Relaxed surfaces of Pt9Ga3B4 (P-62c)

Miller indices refer to the conventional cell with roughly a = 8.8 Å, c = 6.4 Å. A slab's termination, or an adsorbate's site, needn't be the most stable one. Unless it was free, the lattice is the bulk crystal's, which may come from another functional.

A (10-10) slab (16 B, 12 Ga and 36 Pt atoms), relaxed in r2SCAN:
64
Lattice="6.5402 0 0 0 8.7293 0 0 0 29.3396" pbc="T T F"
Pt 4.866 7.184 7.422
B 3.326 1.109 7.819
Ga 4.922 4.711 7.789
Pt 5.273 1.035 8.277
B 6.459 7.963 8.406
B 3.303 8.077 8.4
Pt 3.199 3.066 8.499
Pt 1.508 0.6 8.564
Pt 0.221 3.239 8.574
Pt 3.084 5.945 9.124
Pt 0.218 5.971 9.191
B 1.704 4.374 9.458
Ga 4.916 2.494 10.354
Pt 3.408 8.279 10.565
Pt 6.341 8.326 10.587
Ga 1.595 1.687 10.803
Ga 4.882 5.993 10.904
Pt 3.084 4.027 11.194
Pt 0.158 4.028 11.25
Ga 1.607 6.756 11.388
B 4.867 8.72 12.157
Pt 3.395 1.562 12.521
Pt 6.363 1.552 12.575
Pt 6.366 7.558 13.248
B 3.252 3.575 13.284
B 6.506 3.581 13.303
Pt 4.868 5.118 13.256
Pt 3.394 7.596 13.306
Pt 1.632 5.225 13.358
Ga 1.595 0.331 14.191
Pt 1.604 2.781 14.624
Pt 4.874 2.781 14.715
B 3.253 5.945 14.68
B 6.523 5.945 14.659
Ga 4.865 0.331 15.149
B 3.236 3.581 16.037
Pt 4.902 5.225 15.982
Pt 0.124 7.596 16.034
B 6.522 3.575 16.056
Pt 1.598 5.118 16.084
Pt 3.096 7.558 16.092
Pt 0.125 1.562 16.819
Pt 3.093 1.552 16.764
B 1.597 8.72 17.183
Ga 4.877 6.756 17.951
Pt 3.428 4.028 18.09
Pt 6.354 4.027 18.146
Ga 1.611 5.993 18.435
Ga 4.865 1.687 18.536
Pt 0.138 8.279 18.774
Pt 3.071 8.326 18.753
Ga 1.646 2.494 18.986
B 4.974 4.374 19.881
Pt 3.488 5.971 20.149
Pt 6.354 5.945 20.216
Pt 4.779 0.6 20.776
Pt 6.469 3.066 20.841
Pt 3.491 3.239 20.765
B 3.188 7.963 20.934
B 0.033 8.077 20.94
Pt 2.003 1.035 21.063
B 0.056 1.109 21.52
Ga 1.652 4.711 21.551
Pt 1.596 7.184 21.918

A (10-10) slab (16 B, 12 Ga and 36 Pt atoms), relaxed in r2SCAN with the first 24 atoms held:
64
Lattice="6.5402 0 0 0 8.7293 0 0 0 28.5671" pbc="T T F"
Pt 4.905 2.779 11.432
B 0 5.937 11.377
B 3.27 5.937 11.377
Ga 4.905 0.312 11.811
B 0 3.578 12.739
B 3.27 3.578 12.739
Pt 4.905 5.205 12.723
Pt 1.635 5.11 12.778
Pt 0.146 7.57 12.773
Pt 3.124 7.57 12.773
Pt 0.146 1.553 13.455
Pt 3.124 1.553 13.455
B 1.635 0 13.897
Ga 4.905 6.767 14.67
Pt 3.416 3.971 14.851
Pt 6.394 3.971 14.851
Ga 1.635 6.015 15.104
Ga 4.905 1.65 15.211
Pt 0.146 8.336 15.463
Pt 3.124 8.336 15.463
Ga 1.635 2.402 15.645
B 4.905 4.365 16.417
Pt 3.416 5.918 16.859
Pt 6.394 5.918 16.859
Ga 4.905 1.953 7.073
Pt 3.496 8.434 7.361
Pt 6.314 8.434 7.361
Ga 4.905 6.158 7.461
Ga 1.635 1.842 7.593
Pt 3.446 3.907 7.88
Pt 6.364 3.907 7.88
Ga 1.635 6.91 8.05
B 4.905 0.021 8.918
Pt 3.364 1.53 9.444
Pt 6.446 1.53 9.444
B 0.017 3.611 9.922
B 3.254 3.611 9.922
Pt 1.635 5.18 9.914
Pt 4.905 5.122 9.993
Pt 3.399 7.518 9.991
Pt 6.411 7.518 9.991
Ga 1.635 0.304 10.975
Pt 1.635 2.814 11.33
Pt 4.905 0.714 17.491
Pt 1.635 0.933 17.608
Pt 3.439 3.189 17.554
Pt 6.371 3.189 17.554
B 3.301 7.96 17.58
B 6.509 7.96 17.58
Ga 1.635 4.669 18.466
Pt 1.635 7.194 18.708
B 0.032 1.568 19.013
B 3.238 1.568 19.013
Pt 4.905 7.18 19.065
Ga 4.905 4.592 19.935
Pt 4.905 0.949 20.238
B 3.278 8.005 20.253
B 6.532 8.005 20.253
Pt 1.635 0.588 20.394
Pt 0.222 3.111 20.458
Pt 3.048 3.111 20.458
Pt 0.208 5.964 20.755
Pt 3.062 5.964 20.755
B 1.635 4.498 21.145

A (10-11) slab (24 B, 18 Ga and 54 Pt atoms), relaxed in r2SCAN with the first 37 atoms held:
96
Lattice="8.7293 0 0 4.3647 9.9963 0 0 0 28.9685" pbc="T T F"
Pt 7.889 2.192 11.7
Pt 4.758 9.604 11.966
B 7.157 4.279 12.056
Pt 9.123 8.95 12.146
Pt 7.889 6.366 12.412
B 9.516 3.249 12.947
Ga 6.327 0.719 12.974
Ga 4.052 5.677 13.009
Pt 5.524 3.319 13.08
Ga 2.714 0.31 13.328
Pt 10.315 5.39 13.257
Pt 11.541 8.085 13.28
Pt 2.812 2.803 13.526
B 9.516 7.448 13.638
Pt 5.524 7.57 13.726
B 4.365 9.394 14.117
Pt 9.123 1.556 14.218
Pt 7.984 4.29 14.209
B 7.157 6.419 14.529
Pt 4.758 1.284 14.84
Pt 7.984 8.547 14.85
B 4.365 3.443 14.941
Pt 5.524 5.267 15.332
B 9.516 5.389 15.42
Pt 7.176 0.038 15.532
Ga 7.079 2.531 15.731
Pt 2.812 4.752 15.778
Pt 10.315 7.447 15.802
Ga 4.052 7.16 16.05
Pt 5.524 9.518 15.978
Ga 1.963 2.122 16.085
B 9.516 9.588 16.111
Pt 7.889 6.471 16.646
Pt 9.123 3.887 16.912
B 7.157 8.558 17.002
Pt 4.758 3.233 17.092
Pt 3.524 0.649 17.359
B 6.77 0.818 7.703
Pt 7.933 2.468 7.735
Pt 9.32 5.106 7.786
Ga 4.149 1.562 7.851
Ga 11.023 7.018 7.869
Pt 9.784 9.365 8.123
Ga 6.907 5.941 8.305
Pt 1.645 1.174 8.389
B 5.262 9.23 8.388
Pt 5.677 3.605 8.524
Pt 3.001 3.696 8.49
B 9.704 3.283 8.653
Pt 7.131 8.437 8.658
B 4.393 5.148 9.114
Pt 4.617 7.266 9.051
Pt 7.976 0.046 9.336
B 7.031 2.382 9.639
Pt 9.231 7.067 9.79
B 8.738 9.205 9.982
Pt 7.986 4.395 10.068
B 0.821 1.139 10.475
Pt 5.567 1.067 10.472
Pt 2.829 5.737 10.571
Ga 11.43 8.236 10.788
Pt 2.854 0.484 10.863
Pt 1.579 3.159 10.91
Ga 4.063 2.965 11.011
Pt 5.515 5.299 11.04
Ga 6.262 7.811 11.081
B 9.542 5.41 11.178
B 9.527 7.505 17.87
Ga 6.229 5.051 17.973
Pt 5.496 7.55 18.026
Pt 10.311 9.694 18.116
Ga 12.788 9.897 18.05
Pt 7.211 2.353 18.207
Ga 2.685 4.598 18.292
Pt 11.537 7.138 18.47
B 5.183 1.688 18.619
Pt 1.21 1.783 18.645
Pt 7.972 8.477 18.962
B 8.659 3.705 19.057
Pt 9.155 5.859 19.206
B 2.828 0.548 19.401
Pt 3.599 2.797 19.777
Pt 4.547 5.607 20.001
B 4.324 7.742 19.971
Pt 7.066 4.481 20.389
Pt 5.641 9.37 20.358
Pt 6.037 1.731 20.708
B 5.215 3.656 20.679
Ga 6.803 6.985 20.698
Pt 11.686 9.186 20.714
Pt 9.776 3.628 20.753
Ga 8.541 1.403 21.059
Ga 10.951 6.022 21.079
B 9.756 9.758 21.232
Pt 3.552 0.539 21.315
Pt 9.21 7.817 21.297

A (10-12) slab (32 B, 24 Ga and 72 Pt atoms), relaxed in r2SCAN with the first 49 atoms held:
128
Lattice="8.7293 0 0 0 16.4735 0 0 0 26.8924" pbc="T T F"
Pt 4.758 8.885 11.335
Ga 8.417 13.179 11.418
Pt 4.758 0.087 11.578
Pt 0.394 0.765 11.603
Pt 1.585 4.494 11.613
Pt 5.95 12.831 11.569
Ga 4.052 4.146 11.763
Pt 0.394 8.439 11.846
Pt 7.889 3.309 12.125
Pt 2.812 7.042 12.133
Pt 3.62 11.495 12.147
Pt 5.524 6.416 12.403
Pt 7.176 15.395 12.401
B 0.786 6.443 12.551
B 0 10.468 12.591
B 5.151 14.68 12.551
Pt 1.159 14.769 12.671
Ga 6.327 1.522 12.898
Ga 2.714 1.026 13.113
B 7.157 5.193 13.091
Ga 2.714 9.361 13.07
B 2.792 13.43 13.091
Ga 6.327 8.864 13.285
Pt 1.159 12.091 13.512
B 0.786 3.943 13.632
B 5.151 12.18 13.632
B 0 16.392 13.592
Pt 5.524 3.97 13.78
Pt 7.176 11.465 13.782
Pt 3.62 15.364 14.036
Pt 2.812 3.344 14.05
Pt 7.889 7.077 14.058
Pt 0.394 1.947 14.337
Ga 4.052 6.24 14.42
Pt 1.585 5.893 14.57
Pt 0.394 9.622 14.58
Pt 4.758 10.3 14.605
Pt 5.95 14.029 14.614
Pt 4.758 1.501 14.848
Ga 8.417 13.681 14.764
Pt 7.176 0.104 15.134
Pt 7.984 4.557 15.148
Pt 3.524 12.844 15.126
Pt 2.812 8.456 15.402
Pt 1.159 15.951 15.405
B 4.365 3.529 15.593
B 0.786 7.741 15.552
B 5.151 15.978 15.552
Pt 5.524 7.831 15.673
Ga 2.531 14.944 7.548
Ga 6.688 6.648 7.58
Pt 7.079 9.147 7.91
Pt 2.823 0.904 8.121
B 0.833 1.481 8.112
B 5.156 9.754 8.142
Pt 7.84 4.562 8.283
Pt 3.642 12.894 8.313
Pt 0.352 15.937 8.361
Ga 3.952 3.447 8.547
Pt 0.3 7.103 8.53
Pt 4.699 7.761 8.61
Ga 8.426 11.169 8.631
Pt 1.531 3.384 8.69
Pt 5.946 11.574 8.801
Pt 4.785 15.502 8.801
Pt 1.071 13.313 9.226
Pt 7.232 14.036 9.169
Pt 7.966 2.033 9.298
Pt 2.76 5.925 9.31
Pt 3.516 10.325 9.263
B 0.749 5.273 9.399
B 4.353 0.943 9.546
B 5.215 13.536 9.501
Pt 5.414 5.208 9.576
Ga 1.866 8.547 9.617
Ga 6.946 16.345 9.934
B 7.1 3.95 10.112
Ga 7.217 8.023 10.106
B 2.721 12.194 10.083
Ga 1.859 15.735 10.303
Pt 5.49 2.523 10.459
B 4.302 6.862 10.536
B 0.786 2.681 10.683
Pt 1.106 10.92 10.724
B 5.159 10.92 10.693
Pt 2.812 1.933 10.852
Pt 7.954 5.847 11.107
Pt 7.175 10.271 11.132
Pt 3.508 14.05 11.123
Ga 2.01 10.999 15.904
B 7.112 6.44 16.019
B 2.78 14.686 16.033
Ga 7.149 2.394 16.097
Ga 7.023 10.608 16.2
Ga 2.032 1.997 16.306
Pt 5.439 5.164 16.456
B 4.386 9.462 16.631
Pt 1.201 13.381 16.614
B 0.88 5.226 16.673
B 5.224 13.406 16.691
Pt 2.83 4.48 16.888
Pt 3.493 0.124 17.019
Pt 7.938 8.414 17.008
Pt 7.25 12.923 17.171
Pt 4.871 11.426 17.422
Pt 4.887 2.669 17.534
Pt 1.646 7.077 17.542
Pt 5.954 15.395 17.476
Pt 0.392 3.313 17.652
Pt 0.326 10.941 17.83
Ga 8.37 15.343 17.759
Pt 7.935 5.779 17.891
Ga 4.022 6.657 18.028
Pt 3.662 13.961 18.008
B 5.208 0.719 18.09
B 0.909 8.923 18.097
Pt 2.788 9.732 18.139
Pt 5.361 8.831 18.415
Pt 1.164 0.67 18.468
Pt 7.161 1.406 18.468
B 0.153 12.935 18.512
B 6.872 7.466 18.592
B 2.644 15.647 18.706
Ga 6.506 3.944 18.935
Ga 2.481 12.031 19.029
B 0.156 2.186 19.267
Pt 1.273 14.329 19.47
Pt 5.806 6.219 19.669

A (11-22) slab (32 B, 24 Ga and 72 Pt atoms), relaxed in r2SCAN with the first 54 atoms held:
128
Lattice="10.9076 0 0 0 15.1196 0 0 0 24.6882" pbc="T T F"
Ga 6.223 3.726 10.404
Ga 0.769 3.833 10.404
Pt 9.148 11.034 10.438
Pt 3.694 11.646 10.438
B 3.292 1.362 10.556
B 8.746 6.198 10.556
B 8.746 8.922 10.556
B 3.292 13.758 10.556
Pt 8.36 1.396 10.663
Pt 2.906 6.164 10.663
Pt 5.498 1.4 10.947
Pt 0.044 6.159 10.947
Pt 0.121 8.905 10.89
Pt 3.081 8.956 10.897
Pt 8.535 13.724 10.897
Pt 5.574 13.774 10.89
Ga 10.606 0.434 11.206
Ga 5.152 7.126 11.206
B 4.902 10.08 11.394
B 10.356 12.6 11.394
Pt 7.038 9.638 11.654
Pt 1.584 13.042 11.654
B 7.141 0 11.759
B 1.687 7.56 11.759
Pt 1.759 2.078 11.888
Pt 7.213 5.482 11.888
Pt 9.087 7.615 12.344
Pt 3.633 15.065 12.344
Ga 8.785 3.292 12.57
Ga 3.331 4.267 12.57
Pt 0.026 11.034 12.821
Pt 5.48 11.646 12.821
Ga 2.73 11.286 13.021
Ga 8.183 11.393 13.021
Pt 5.655 3.474 13.055
Pt 0.201 4.086 13.055
B 5.253 1.362 13.174
B 10.707 6.198 13.174
B 10.707 8.922 13.174
B 5.253 13.758 13.174
Pt 4.867 8.956 13.28
Pt 10.321 13.724 13.28
Pt 7.535 1.345 13.507
Pt 10.496 1.396 13.514
Pt 2.081 6.214 13.507
Pt 5.042 6.164 13.514
Pt 2.005 8.96 13.564
Pt 7.459 13.719 13.564
Ga 7.113 7.994 13.823
Ga 1.659 14.686 13.823
B 1.409 2.52 14.011
B 6.863 5.04 14.011
Pt 3.545 2.078 14.271
Pt 8.998 5.482 14.271
Pt 0.163 15.091 7.298
Ga 10.487 4.344 7.549
Ga 4.898 3.267 7.596
Pt 7.27 10.953 7.638
Pt 1.509 11.782 7.582
Ga 9.902 11.175 7.682
Ga 4.699 11.607 7.719
Pt 1.839 3.474 7.919
Pt 7.227 4.004 7.951
Pt 0.9 9.041 7.965
Pt 6.374 13.63 8.018
B 1.525 1.373 8.082
B 1.46 13.764 8.095
Pt 6.64 1.311 8.238
Pt 1.277 6.232 8.215
Ga 8.652 14.562 8.248
B 7.082 5.998 8.332
B 7.003 9.085 8.32
Pt 3.652 1.319 8.369
Pt 9.167 6.193 8.386
Ga 3.171 8.201 8.38
Pt 9.069 8.927 8.441
Pt 3.528 13.679 8.424
B 8.396 2.412 8.703
B 2.984 5.063 8.724
Pt 10.485 2.088 8.937
Pt 5.068 5.56 8.98
B 5.215 15.049 9.018
B 10.768 7.591 9.065
Pt 5.198 9.594 9.192
Pt 10.626 13.089 9.269
Pt 7.094 7.502 9.756
Ga 1.475 10.719 9.785
Pt 1.711 0.067 9.861
Ga 6.925 11.96 9.855
Pt 3.571 3.495 10.238
Pt 9.005 4.053 10.225
B 3.6 7.547 14.341
B 9.044 0.002 14.361
Pt 9.069 9.595 14.383
Pt 3.632 13.107 14.394
Pt 0.029 7.552 14.778
Pt 5.562 0.002 14.935
Ga 5.27 10.846 15.291
Pt 7.417 3.552 15.511
Pt 1.969 4.008 15.514
Ga 10.673 11.762 15.48
B 7.091 1.458 15.747
Ga 10.176 3.588 15.704
Pt 2.206 11.122 15.737
Pt 7.667 11.585 15.701
Ga 4.691 3.799 15.802
B 1.695 9.043 15.795
B 7.103 13.699 15.759
Pt 1.315 1.323 15.869
B 1.692 6.062 15.872
Pt 6.873 6.253 15.867
Pt 3.937 8.883 16.007
Pt 9.249 13.802 16.023
Pt 9.176 1.383 16.085
Pt 3.908 6.108 16.103
Pt 6.916 8.97 16.187
Pt 1.421 13.737 16.173
B 10.736 0.026 16.549
Ga 3.546 0.328 16.532
B 8.816 10.018 16.467
B 3.326 12.797 16.479
B 5.386 7.519 16.551
Ga 9.037 7.506 16.607
Pt 5.37 12.885 16.727
Pt 10.769 5.689 16.761
Pt 10.778 9.578 16.851
Pt 5.546 1.832 16.978
Pt 1.822 7.605 17.202

A (11-21) slab (24 B, 18 Ga and 54 Pt atoms), relaxed in r2SCAN with the first 42 atoms held:
96
Lattice="10.9076 0 0 0.4285 10.8992 0 0 0 25.3569" pbc="T T F"
Pt 1.145 9.646 10.62
Pt 6.898 0.964 10.74
Pt 8.227 7.834 10.743
B 1.058 1.017 10.839
Pt 8.071 4.877 10.774
Pt 5.365 8.041 10.936
Ga 4.94 5.352 10.98
B 10.433 8.142 10.986
B 8.545 10.105 10.986
Ga 5.08 10.804 11.057
B 6.863 3.102 11.24
Pt 2.617 4.452 11.215
Pt 4.727 2.608 11.377
Ga 10.394 4.676 11.682
Pt 2.678 0.708 12.356
Pt 0.736 2.651 12.435
Pt 8.683 2.68 12.394
Pt 3.195 8.74 12.556
Pt 7.151 9.758 12.589
Pt 10.112 9.798 12.558
B 3.018 2.902 12.654
B 10.078 1.091 12.801
Ga 7.503 6.611 12.795
Pt 10.206 6.931 12.752
B 1.486 10.027 12.801
Ga 2.049 6.537 12.872
Pt 6.512 4.325 13.031
B 5.33 8.621 13.055
Pt 4.753 6.506 13.193
Ga 6.613 1.188 13.497
Pt 2.773 4.533 14.171
Pt 4.98 10.457 14.209
Pt 4.638 2.517 14.25
Pt 0.813 0.705 14.373
Pt 10.819 4.734 14.371
Pt 1.084 8.647 14.405
B 4.979 4.787 14.47
Pt 8.859 0.912 14.567
B 3.018 1.013 14.616
B 1.131 2.976 14.616
Ga 8.862 9.122 14.61
Ga 8.573 3.676 14.687
Pt 3.399 8.045 7.531
Ga 0.786 1.255 7.612
Pt 9.298 0.72 7.714
Pt 1.158 9.662 7.732
Ga 1.207 6.869 7.753
B 4.938 6.819 7.85
B 3.226 10.072 7.997
Ga 6.391 0.939 8.13
Pt 5.246 9.904 8.685
Pt 10.105 7.896 8.807
Pt 3.407 5.587 8.87
Pt 8.083 9.781 8.898
B 10.334 10.073 8.937
Ga 9.061 2.849 9.017
Ga 3.825 2.997 8.951
Pt 10.246 5.078 8.976
Pt 6.41 6.156 8.97
B 8.551 6.406 9.137
B 6.591 8.267 9.064
Pt 6.43 3.208 9.16
B 1.452 4.806 9.326
Pt 2.66 0.765 9.352
Pt 0.764 2.813 9.558
Ga 3.086 8.079 10.041
Pt 9.77 0.784 10.586
Pt 1.089 6.684 10.594
Pt 6.526 8.2 14.76
Pt 8.631 6.362 14.98
B 10.782 6.82 14.96
Pt 6.521 4.458 15.833
Ga 3.172 8.416 15.892
Pt 2.569 2.541 16.029
Pt 4.637 6.493 16.136
Pt 6.647 1.549 16.164
Pt 1.664 6.461 16.16
Pt 10.686 2.495 16.329
B 6.857 6.601 16.291
B 4.851 2.742 16.421
Pt 3.038 10.739 16.379
Pt 10.365 8.161 16.627
Ga 0.434 10.539 16.566
B 8.788 1.536 16.678
Ga 5.696 10.387 16.726
Pt 8.712 10.337 16.875
B 3.276 5.454 17.251
Pt 8.42 3.43 17.532
Ga 10.503 4.868 17.482
Pt 6.68 8.304 17.521
Pt 8.417 6.221 17.848
B 8.651 8.333 17.762
Pt 4.276 1.493 17.885
Pt 1.938 4.222 17.933
Pt 4.83 4.19 17.934
B 6.882 4.812 17.952

A (20-21) slab (32 B, 24 Ga and 72 Pt atoms), relaxed in r2SCAN with the first 51 atoms held:
128
Lattice="8.7293 0 0 4.3647 15.1079 0 0 0 28.2252" pbc="T T F"
Ga 2.714 2.329 11.704
Pt 10.315 9.882 11.706
Pt 5.524 7.669 11.975
B 9.516 7.812 12.019
Ga 4.052 9.692 12.034
Pt 9.123 3.798 12.138
Pt 7.889 13.414 12.13
B 4.365 5.817 12.204
Pt 7.176 0.215 12.387
B 7.157 11.325 12.476
Pt 2.812 7.328 12.566
B 8.729 1.725 12.749
Pt 4.758 3.744 12.814
Pt 7.889 9.236 12.823
Ga 4.052 12.958 12.919
B 9.516 14.838 12.934
Pt 5.524 14.981 12.977
Ga 7.079 5.213 13.248
Pt 10.315 12.768 13.247
Pt 3.62 1.165 13.718
Ga 1.963 4.943 13.716
B 9.516 10.644 13.655
Pt 5.524 10.753 13.758
Pt 7.176 2.793 13.877
Pt 9.123 6.882 13.921
B 7.157 14.156 14.113
Pt 4.758 6.323 14.305
Pt 11.541 10.412 14.348
Pt 1.159 2.452 14.467
Ga 6.327 8.262 14.509
Pt 7.984 12.04 14.507
B 5.151 2.561 14.57
Pt 5.95 0.437 14.978
Ga 2.714 7.991 14.977
Pt 5.524 13.331 15.248
Ga 8.417 0.247 15.306
B 9.516 13.475 15.292
Pt 3.524 3.969 15.402
Pt 9.123 9.46 15.411
B 4.365 11.48 15.476
B 2.792 1.88 15.749
Pt 7.176 5.877 15.659
Pt 11.541 12.99 15.838
B 8.729 7.387 16.022
Pt 4.758 9.407 16.087
Pt 7.889 14.899 16.096
Ga 8.417 3.512 16.191
B 5.151 5.392 16.206
Pt 9.889 5.536 16.25
Pt 5.95 3.323 16.52
Ga 7.079 10.876 16.521
Ga 5.974 8.546 7.288
Pt 5.232 10.851 7.642
B 5.359 14.849 7.557
Pt 8.097 0.742 7.963
Pt 5.649 6.189 7.993
B 7.488 2.641 8.1
Pt 7.163 14.272 8.09
Ga 7.372 11.832 8.307
Ga 4.103 4.021 8.611
B 9.371 2.343 8.724
Pt 1.617 4.176 8.675
Pt 5.626 1.976 8.795
Pt 4.593 13.305 8.823
B 4.404 0.218 8.941
Pt 7.833 7.975 8.986
Pt 2.795 1.745 9.22
Ga 3.911 7.346 9.23
Pt 2.814 9.605 9.235
B 7.154 5.953 9.325
B 4.273 11.192 9.482
Pt 9.224 13.211 9.506
Pt 7.804 3.963 9.578
B 9.549 9.145 9.639
Pt 5.507 9.339 9.789
Ga 11.316 14.629 9.837
Pt 10.312 7.124 9.955
B 9.567 5.126 10.363
Pt 8.07 10.604 10.36
Pt 5.472 5.076 10.508
Ga 6.21 14.381 10.479
Pt 0.384 1.315 10.661
Pt 11.552 12.211 10.667
B 7.152 8.542 10.891
Pt 4.683 0.66 11.078
Pt 2.827 4.781 11.146
Ga 6.336 2.585 11.217
Pt 5.574 11.921 11.155
B 9.512 12.011 11.228
Pt 7.992 6.409 11.291
Pt 3.655 6.795 16.895
B 5.12 1.176 17.022
Pt 1.182 1.302 17.07
Pt 7.211 8.416 17.075
Ga 10.696 10.571 17.088
Pt 9.086 12.525 17.134
B 2.762 4.647 17.331
Pt 4.813 11.885 17.524
Pt 7.141 0.946 17.586
Pt 9.945 8.138 17.663
Ga 6.13 14.004 17.725
B 5.134 8.093 17.845
Pt 3.697 2.583 17.868
Pt 5.944 6.092 18.286
Pt 9.843 3.881 18.441
Ga 11.261 13.615 18.392
B 5.151 4.084 18.563
B 8.598 2.006 18.733
Pt 9.136 15.037 18.737
B 2.95 7.421 18.862
Pt 3.424 9.486 18.858
Pt 7.155 3.596 18.99
Pt 7.164 11.37 19.02
Pt 3.45 5.276 19.196
B 8.646 12.966 19.282
Ga 8.114 5.859 19.393
B 5.15 10.706 19.396
Pt 9.91 11.283 19.443
Pt 4.461 14.954 19.45
Pt 6.036 8.865 19.53
Ga 8.538 9.126 19.572
Ga 2.938 1.317 19.901
Pt 10.094 7.043 20.136
Pt 3.734 12.088 20.072
Pt 7.001 13.972 20.119
Pt 0.818 2.338 20.564
B 5.163 13.33 20.57
Ga 1.594 4.682 20.888

A (21-31) slab (32 B, 24 Ga and 72 Pt atoms), relaxed in r2SCAN with the first 50 atoms held:
128
Lattice="10.9076 0 0 4.35 15.1121 0 0 0 24.5526" pbc="T T F"
B 8.395 2.138 10.312
Pt 8.131 7.081 10.321
Pt 2.363 0.425 10.424
Ga 10.567 0.126 10.543
Ga 12.066 8.31 10.467
Ga 5.113 0.072 10.636
B 4.624 7.615 10.566
Pt 4.306 5.351 10.876
Pt 7.817 0.119 10.954
Pt 8.045 4.198 10.992
Pt 12.352 5.599 11.014
B 6.511 5.709 11.038
Pt 5.19 11.325 11.098
Pt 8.151 11.307 11.145
B 10.433 11.603 11.298
Pt 13.927 13.075 11.321
Pt 10.092 9.402 11.535
Pt 4.149 2.489 11.616
Ga 1.019 2.999 11.702
B 6.585 9.881 11.875
Pt 9.603 2.183 12.147
Pt 3.23 7.663 12.206
Pt 6.19 7.694 12.166
B 8.472 7.975 12.347
Pt 10.181 6.666 12.418
Pt 10.188 13.551 12.378
B 2.941 0.878 12.494
Ga 6.473 2.511 12.546
Ga 3.12 10.142 12.527
Pt 7.326 13.794 12.524
B 12.394 13.869 12.607
Pt 0.805 0.431 12.747
B 12.316 6.671 12.931
Pt 12.053 11.613 12.939
Pt 6.285 4.957 13.042
Ga 5.08 12.843 13.085
Ga 3.581 4.658 13.161
B 8.545 12.147 13.184
Ga 9.035 4.604 13.254
Pt 8.227 9.884 13.494
Pt 11.739 4.651 13.573
Pt 11.966 8.73 13.61
Pt 5.365 10.131 13.632
Pt 4.762 0.745 13.716
B 10.433 10.241 13.656
Pt 7.723 0.727 13.763
B 10.005 1.023 13.916
Pt 2.591 2.495 13.939
Pt 8.071 7.021 14.235
Pt 14.014 13.934 14.153
Pt 2.451 4.598 7.35
Pt 10.537 4.621 7.349
B 10.314 6.676 7.549
Ga 2.658 8.743 7.492
B 5.586 14.411 7.523
Ga 6.222 0.82 7.56
Pt 6.683 12.732 7.603
Ga 8.191 3.69 7.704
B 4.443 4.71 7.69
Pt 8.301 6.206 7.742
Pt 4.299 2.53 7.893
B 0.987 3.102 7.918
Ga 10.988 10.633 7.936
Pt 13.564 11.168 7.909
Ga 5.272 10.742 8.104
Pt 0.562 1.033 8.179
Pt 8.381 10.634 8.219
B 8.682 12.696 8.15
B 2.647 1.242 8.308
Pt 12.226 6.881 8.337
Pt 8.517 14.821 8.307
Pt 8.483 1.236 8.384
Pt 4.251 6.865 8.516
B 6.594 7.015 8.683
Pt 10.016 8.446 8.675
Ga 12.512 13.736 8.672
Pt 6.134 4.849 8.812
Pt 4.19 13.391 8.781
B 2.695 5.483 9.276
Pt 10.234 12.867 9.509
Pt 10.256 3.036 9.612
Pt 6.285 8.937 9.58
Pt 2.289 3.186 9.659
B 4.575 3.472 9.775
Pt 6.295 2.169 9.906
Pt 3.482 9.313 9.943
B 8.486 9.349 9.869
B 3.344 11.539 9.875
Ga 10.073 5.515 10.006
Ga 6.602 13.104 10.097
Pt 12.134 10.954 10.231
Ga 4.777 7.602 14.297
B 10.49 14.365 14.487
Pt 10.032 12.153 14.672
Pt 7.157 12.27 14.827
Pt 9.723 2.891 14.852
Pt 2.487 6.727 14.93
Pt 14.09 11.22 14.979
B 12.372 12.449 15.011
Pt 6.709 3.11 15.079
B 0.927 3.146 15.237
B 6.688 5.268 15.206
Pt 4.533 4.848 15.461
B 5.257 11.2 15.619
Pt 0.678 0.991 15.65
Pt 10.164 9.477 15.672
B 7.706 1.36 15.82
Ga 4.536 2.077 15.913
Ga 6.975 14.622 15.937
Ga 10.086 7.068 16.033
Ga 7.753 8.937 16.016
Ga 12.932 9.154 15.975
Pt 4.893 13.298 16.132
Pt 8.553 5.087 16.199
Pt 6.242 7.022 16.239
Pt 4.595 9.21 16.188
Pt 12.231 14.23 16.168
Pt 9.368 14.321 16.242
B 2.567 5.19 16.332
B 14.331 14.81 16.324
Pt 11.342 4.984 16.458
Pt 2.483 3.204 16.611
Pt 11.812 11.428 16.678
B 9.852 3.575 16.909
Ga 9.1 11.676 16.964
Pt 6.728 10.846 17.057
Pt 9.213 1.554 17.167
Pt 6.4 1.257 17.316
